Relaxed surfaces of Ti2NbB4Cd (P3m1)

Miller indices refer to the conventional cell with roughly a = 3.1 Å, c = 11.2 Å. A slab's termination, or an adsorbate's site, needn't be the most stable one. Unless it was free, the lattice is the bulk crystal's, which may come from another functional.

A (0001) slab (4 B, 1 Cd, 1 Nb and 2 Ti atoms), relaxed in r2SCAN with the first 4 atoms held:
8
Lattice="3.0529 0 0 -1.5265 2.6439 0 0 0 23.6453" pbc="T T F"
Nb 0 0 9.894
B 1.526 0.881 11.511
B 0 1.763 11.505
Ti 0 0 13.106
Cd 0 1.763 7.432
B 1.526 0.881 14.73
B 0 1.763 14.728
Ti 0 0 16.254

A (0001) slab (4 B, 1 Cd, 1 Nb and 2 Ti atoms), relaxed in r2SCAN with the first 4 atoms held:
8
Lattice="3.0529 0 0 -1.5265 2.6439 0 0 0 23.5778" pbc="T T F"
Ti 0 0 10.602
B 1.526 0.881 12.232
B 0 1.763 12.216
Ti 0 0 13.751
Nb 0 0 7.421
B 1.526 0.881 9.009
B 0 1.763 9.004
Cd 0 1.763 16.188
